Relaxed surfaces of TiMo2C2 (Cmcm)

Miller indices refer to the conventional cell with roughly a = 3.1 Å, b = 9.9 Å, c = 7.5 Å. A slab's termination, or an adsorbate's site, needn't be the most stable one. Unless it was free, the lattice is the bulk crystal's, which may come from another functional.

A (001) slab (8 C, 8 Mo and 4 Ti atoms), relaxed in r2SCAN with the first 7 atoms held:
20
Lattice="3.0372 0 0 1.5186 4.8759 0 0 0 28.5392" pbc="T T F"
Mo 1.519 1.356 12.483
C 0 0 13.042
Mo 3.037 3.52 13.6
Ti 3.037 0.88 14.939
C 1.519 2.346 14.939
Mo 3.037 3.52 16.278
C 0 0 16.836
Ti 3.037 0.897 7.387
C 1.519 2.226 7.705
Mo 3.037 3.439 8.673
C 1.519 4.852 9.204
Mo 1.519 1.328 9.806
C 3.037 2.535 10.971
Ti 1.519 3.999 11.123
Mo 1.519 1.327 17.462
Ti 1.519 3.953 18.729
C 3.037 2.453 18.867
Mo 1.519 1.181 20.087
C 1.519 4.76 20.826
Mo 3.037 3.387 20.894

A (001) slab (16 C, 16 Mo and 8 Ti atoms), relaxed in r2SCAN with the first 16 atoms held:
40
Lattice="3.0372 0 0 0 9.7518 0 0 0 29.8782" pbc="T T F"
Mo 1.519 1.356 12.483
Mo 0 6.232 12.483
C 0 0 13.042
C 1.519 4.876 13.042
Mo 0 3.52 13.6
Mo 1.519 8.396 13.6
Ti 0 0.88 14.939
C 1.519 2.346 14.939
Ti 1.519 5.755 14.939
C 0 7.222 14.939
Mo 0 3.52 16.278
Mo 1.519 8.396 16.278
C 0 0 16.836
C 1.519 4.876 16.836
Mo 1.519 1.356 17.395
Mo 0 6.232 17.395
Ti 0 0.903 7.402
C 1.519 2.187 7.812
Mo 0 3.447 8.82
Mo 1.519 8.332 8.875
C 1.519 4.886 9.092
C 0 9.664 9.185
Mo 1.519 1.28 9.84
Mo 0 6.139 9.787
C 0 2.546 10.955
C 1.519 7.379 11.031
Ti 1.519 4.017 11.135
Ti 0 8.85 11.149
Ti 1.519 3.974 18.729
Ti 0 8.893 18.743
C 0 2.503 18.847
C 1.519 7.422 18.924
Mo 0 6.156 20.038
Mo 1.519 1.264 20.091
C 1.519 4.789 20.693
C 0 0.01 20.786
Mo 0 3.456 21.003
Mo 1.519 8.323 21.058
C 0 7.063 22.066
Ti 1.519 5.779 22.476

A (130) slab (20 C, 20 Mo and 10 Ti atoms), relaxed in r2SCAN:
50
Lattice="6.6731 0 0 0 7.5891 0 0 0 24.7779" pbc="T T F"
Ti 6.446 1.897 7.434
C 4.369 1.897 7.592
C 0.42 3.824 7.772
C 0.42 7.56 7.772
Mo 2.429 0.56 7.967
Mo 2.429 3.235 7.967
Mo 5.069 4.33 8.242
C 3.213 5.692 8.241
Mo 5.069 7.053 8.242
Ti 1.033 5.692 8.472
C 2.235 1.897 9.622
Ti 4.421 1.897 9.654
Mo 0.432 0.547 9.982
Mo 0.432 3.248 9.982
C 5.045 3.825 10.167
C 5.045 7.559 10.167
Mo 2.968 4.373 10.36
Mo 2.968 7.01 10.36
C 1.129 5.692 10.646
Ti 5.703 5.692 10.802
Ti 2.325 1.897 11.76
C 0.2 1.897 11.854
Mo 5.01 0.559 12.189
Mo 5.01 3.236 12.189
C 2.978 0 12.389
C 2.978 3.795 12.389
Mo 0.947 4.353 12.588
Mo 0.947 7.03 12.588
C 5.757 5.692 12.924
Ti 3.632 5.692 13.018
Ti 0.254 1.897 13.975
C 4.828 1.897 14.132
Mo 2.989 0.579 14.418
Mo 2.989 3.216 14.418
C 0.912 0.03 14.611
C 0.912 3.764 14.611
Mo 5.525 4.341 14.796
Mo 5.525 7.042 14.796
Ti 1.536 5.692 15.124
C 3.722 5.692 15.156
Ti 4.924 1.897 16.306
Mo 0.888 0.536 16.535
C 2.744 1.897 16.537
Mo 0.888 3.259 16.535
Mo 3.527 4.354 16.811
Mo 3.527 7.029 16.811
C 5.537 0.029 17.006
C 5.537 3.765 17.006
C 1.588 5.692 17.186
Ti 6.184 5.692 17.344

A (023) slab (40 C, 40 Mo and 20 Ti atoms), relaxed in r2SCAN with the first 26 atoms held:
100
Lattice="6.0744 0 0 1.5186 16.4792 0 0 0 25.9274" pbc="T T F"
C 1.519 11.612 11.237
C 4.556 11.612 11.237
C 3.037 8.656 11.841
C 6.074 8.656 11.841
C 1.519 5.7 12.445
C 4.556 5.7 12.445
Mo 3.037 1.12 12.835
Mo 6.074 1.12 12.835
Ti 1.519 14.639 12.807
Ti 4.556 14.639 12.807
C 1.519 2.581 12.964
C 4.556 2.581 12.964
Mo 1.519 9.603 12.961
Mo 4.556 9.603 12.961
Mo 3.037 12.038 12.966
Mo 6.074 12.038 12.966
Mo 3.037 4.041 13.093
Mo 6.074 4.041 13.093
Ti 3.037 7.002 13.12
Ti 6.074 7.002 13.12
C 3.037 15.94 13.483
C 6.074 15.94 13.483
C 1.519 12.984 14.086
C 4.556 12.984 14.086
C 3.037 10.028 14.69
C 6.074 10.028 14.69
C 1.519 16.468 7.449
Ti 1.518 5.973 8.303
Ti 4.557 5.969 8.307
Mo 1.428 0.937 8.432
Mo 4.646 0.935 8.433
C 3.039 10.289 8.372
C 6.073 10.289 8.371
C 3.05 13.303 8.415
C 6.061 13.303 8.418
Mo 1.518 8.966 8.522
Mo 4.556 8.957 8.528
Ti 1.518 14.721 8.528
Mo 3.037 3.209 8.627
Mo 6.075 3.323 8.594
Ti 4.556 14.696 8.584
Mo 1.519 11.82 8.768
Mo 4.555 11.801 8.776
C 3.037 7.128 9.076
C 6.074 7.128 9.084
C 1.531 4.348 9.508
C 4.544 4.346 9.511
C 6.074 1.487 9.949
C 3.037 1.408 10.026
Ti 3.036 10.285 10.588
Ti 6.076 10.285 10.59
Mo 3.017 13.299 10.628
Mo 6.096 13.299 10.629
Mo 3.037 5.28 10.702
Mo 6.075 5.288 10.698
Mo 1.521 7.701 10.733
Mo 4.553 7.701 10.733
C 1.519 14.809 10.654
C 4.556 14.772 10.657
Mo 3.068 16.229 10.771
Mo 6.044 16.23 10.769
Ti 1.516 2.699 10.864
Ti 4.558 2.698 10.864
Ti 1.521 2.462 15.063
Ti 4.553 2.463 15.064
Mo 1.488 5.411 15.157
Mo 4.586 5.411 15.158
Mo 3.035 13.939 15.194
Mo 6.077 13.94 15.194
Mo 1.519 16.361 15.225
Mo 4.555 16.353 15.229
C 3.037 6.831 15.273
C 6.074 6.868 15.27
Mo 1.539 8.341 15.3
Mo 4.535 8.341 15.299
Ti 1.52 11.355 15.34
Ti 4.554 11.355 15.338
C 6.074 3.753 15.901
C 3.037 3.674 15.978
C 1.506 0.813 16.419
C 4.568 0.815 16.416
C 4.556 14.512 16.844
C 1.519 14.512 16.852
Mo 3.037 9.82 17.159
Mo 6.075 9.839 17.151
Mo 3.037 1.838 17.334
Mo 6.074 1.953 17.3
Ti 6.074 6.945 17.343
Ti 3.037 6.919 17.399
Mo 3.037 12.675 17.405
Mo 6.074 12.683 17.399
Mo 1.609 4.225 17.495
Mo 4.465 4.226 17.495
C 1.506 8.337 17.513
C 4.569 8.337 17.509
C 1.517 11.352 17.556
C 4.558 11.351 17.556
Ti 3.038 15.668 17.624
Ti 6.074 15.671 17.621
C 3.037 5.172 18.478

A (011) slab (16 C, 16 Mo and 8 Ti atoms), relaxed in r2SCAN with the first 16 atoms held:
40
Lattice="3.0372 0 0 0 12.3568 0 0 0 26.2308" pbc="T T F"
Mo 0 7.8 11.226
C 0 3.035 11.618
C 1.519 6.052 11.562
C 1.519 9.213 11.618
C 1.519 0.018 11.675
Mo 0 10.627 12.01
Ti 0 1.176 12.575
Mo 1.519 3.762 12.892
Mo 0 6.156 13.339
Ti 1.519 8.742 13.656
Mo 1.519 11.648 14.22
C 0 0.705 14.613
C 1.519 6.883 14.613
C 0 9.9 14.556
C 0 3.866 14.669
Mo 1.519 2.118 15.005
Mo 0 11.081 7.376
Ti 1.519 1.076 7.661
Mo 1.519 3.959 8.396
C 0 5.283 8.477
C 0 2.099 8.639
C 1.519 11.545 8.563
Mo 1.519 6.728 9.114
C 0 8.242 9.058
Ti 1.519 9.602 9.495
Mo 0 12.271 9.906
Mo 1.519 2.296 10.354
Ti 0 4.871 10.669
Ti 1.519 5.047 15.561
Mo 0 7.622 15.877
Mo 1.519 10.004 16.325
Ti 0 0.316 16.736
Mo 0 3.19 17.117
C 1.519 1.676 17.173
C 1.519 7.819 17.592
C 0 10.73 17.668
C 1.519 4.635 17.754
Mo 0 5.959 17.835
Ti 0 8.842 18.569
Mo 1.519 11.194 18.855
